Relaxed structures: Ag(111) on W2C(101) (ζ-Fe2N structure)

The metal film is strained to fit the substrate, and the learned potential PET-MAD placed it. DFT then relaxed the substrate's upper half and the film's two nearest planes, with the rest of the film rigid.

The strained film alone (48 Ag atoms), relaxed in r2SCAN+rVV10:
48
Lattice="0 6.0644 0 -14.0252 0 0 0 0 29.6108" pbc="T T F"
Ag -13.202 0.727 16.904
Ag -8.529 0.724 16.908
Ag -3.845 0.721 16.906
Ag -10.863 2.242 16.902
Ag -6.181 2.241 16.904
Ag -1.513 2.244 16.899
Ag -13.203 3.757 16.904
Ag -8.526 3.757 16.906
Ag -3.85 3.757 16.903
Ag -10.862 5.277 16.905
Ag -6.187 5.274 16.904
Ag -1.514 5.272 16.906
Ag -10.28 0.726 19.274
Ag -5.613 0.725 19.275
Ag -0.931 0.725 19.262
Ag -12.62 2.243 19.273
Ag -7.945 2.242 19.275
Ag -3.271 2.242 19.271
Ag -10.28 3.756 19.264
Ag -5.61 3.758 19.272
Ag -0.933 3.759 19.267
Ag -12.618 5.273 19.271
Ag -7.948 5.272 19.275
Ag -3.272 5.277 19.282
Ag -13.211 0.725 21.637
Ag -8.536 0.725 21.637
Ag -3.861 0.725 21.637
Ag -10.874 2.241 21.637
Ag -6.199 2.241 21.637
Ag -1.523 2.241 21.637
Ag -13.211 3.758 21.637
Ag -8.536 3.758 21.637
Ag -3.861 3.758 21.637
Ag -10.874 5.274 21.637
Ag -6.199 5.274 21.637
Ag -1.523 5.274 21.637
Ag -11.653 0.725 23.99
Ag -6.978 0.725 23.99
Ag -2.303 0.725 23.99
Ag -13.99 2.241 23.99
Ag -9.315 2.241 23.99
Ag -4.64 2.241 23.99
Ag -11.653 3.758 23.99
Ag -6.978 3.758 23.99
Ag -2.303 3.758 23.99
Ag -13.99 5.274 23.99
Ag -9.315 5.274 23.99
Ag -4.64 5.274 23.99

The substrate's slab alone (24 C and 48 W atoms), relaxed in r2SCAN+rVV10:
72
Lattice="0 6.0644 0 -14.0252 0 0 0 0 29.6108" pbc="T T F"
C -11.891 3.778 5.5
C -4.879 3.778 5.5
C -8.389 2.243 5.686
C -1.377 2.243 5.686
W -13.385 2.267 5.741
W -6.372 2.267 5.741
C -8.369 5.298 5.712
C -1.356 5.298 5.712
W -13.352 5.299 5.763
W -6.339 5.299 5.763
W -10.374 2.391 6.168
W -3.362 2.391 6.168
W -10.357 5.159 6.175
W -3.344 5.159 6.175
W -8.21 0.743 7.227
W -1.197 0.743 7.227
W -8.213 3.766 7.194
W -1.201 3.766 7.194
C -10.305 0.749 7.456
C -3.292 0.749 7.456
W -12.389 0.762 7.699
W -5.376 0.762 7.699
W -12.371 3.75 7.8
W -5.358 3.75 7.8
W -10.127 2.262 8.934
W -3.115 2.262 8.934
W -10.125 5.309 8.939
W -3.112 5.309 8.939
C -8.67 3.768 9.223
C -1.658 3.768 9.223
C -12.187 5.33 9.216
C -5.175 5.33 9.216
W -7.198 2.287 9.523
W -0.185 2.287 9.523
W -7.24 5.319 9.477
W -0.227 5.319 9.477
W -11.998 0.725 10.721
W -4.985 0.725 10.721
W -12.057 3.762 10.669
W -5.045 3.762 10.669
C -7.085 0.752 10.94
C -0.072 0.752 10.94
C -10.606 2.277 11.042
C -3.594 2.277 11.042
W -9.167 0.751 11.243
W -2.155 0.751 11.243
W -9.177 3.802 11.262
W -2.165 3.802 11.262
W -14.02 2.272 12.439
W -7.007 2.272 12.439
W -13.95 5.372 12.475
W -6.937 5.372 12.475
C -12.547 3.796 12.693
C -5.534 3.796 12.693
C -9.011 5.338 12.739
C -1.998 5.338 12.739
W -11.081 5.345 12.958
W -4.069 5.345 12.958
W -11.049 2.352 13.104
W -4.036 2.352 13.104
W -8.779 3.611 13.938
W -1.766 3.611 13.938
W -8.951 0.864 14.107
W -1.939 0.864 14.107
W -12.965 0.707 14.482
C -10.934 0.705 14.535
W -5.953 0.707 14.482
C -3.921 0.705 14.535
W -13.195 3.788 14.582
W -6.182 3.788 14.582
C -7.448 2.168 14.834
C -0.436 2.168 14.834

The strained film alone (48 Ag atoms), relaxed in r2SCAN+rVV10:
48
Lattice="0 6.0644 0 -14.0252 0 0 0 0 29.6108" pbc="T T F"
Ag -13.683 0.645 16.858
Ag -9.008 0.645 16.858
Ag -4.333 0.645 16.858
Ag -11.346 2.161 16.858
Ag -6.671 2.161 16.858
Ag -1.996 2.161 16.858
Ag -13.683 3.677 16.858
Ag -9.008 3.677 16.858
Ag -4.333 3.677 16.858
Ag -11.346 5.193 16.858
Ag -6.671 5.193 16.858
Ag -1.996 5.193 16.858
Ag -11.957 0.645 19.219
Ag -7.282 0.645 19.219
Ag -2.607 0.645 19.219
Ag -9.62 2.161 19.219
Ag -4.944 2.161 19.219
Ag -0.269 2.161 19.219
Ag -11.957 3.677 19.219
Ag -7.282 3.677 19.219
Ag -2.607 3.677 19.219
Ag -9.62 5.194 19.219
Ag -4.944 5.194 19.219
Ag -0.269 5.194 19.219
Ag -10.231 0.647 21.577
Ag -5.556 0.647 21.577
Ag -0.881 0.647 21.577
Ag -12.569 2.163 21.577
Ag -7.894 2.163 21.577
Ag -3.219 2.163 21.577
Ag -10.231 3.679 21.577
Ag -5.556 3.679 21.577
Ag -0.881 3.679 21.577
Ag -12.569 5.195 21.577
Ag -7.894 5.195 21.577
Ag -3.219 5.195 21.577
Ag -13.348 0.647 23.93
Ag -8.673 0.647 23.93
Ag -3.998 0.647 23.93
Ag -11.01 2.163 23.93
Ag -6.335 2.163 23.93
Ag -1.66 2.163 23.93
Ag -13.348 3.679 23.93
Ag -8.673 3.679 23.93
Ag -3.998 3.679 23.93
Ag -11.01 5.195 23.93
Ag -6.335 5.195 23.93
Ag -1.66 5.195 23.93
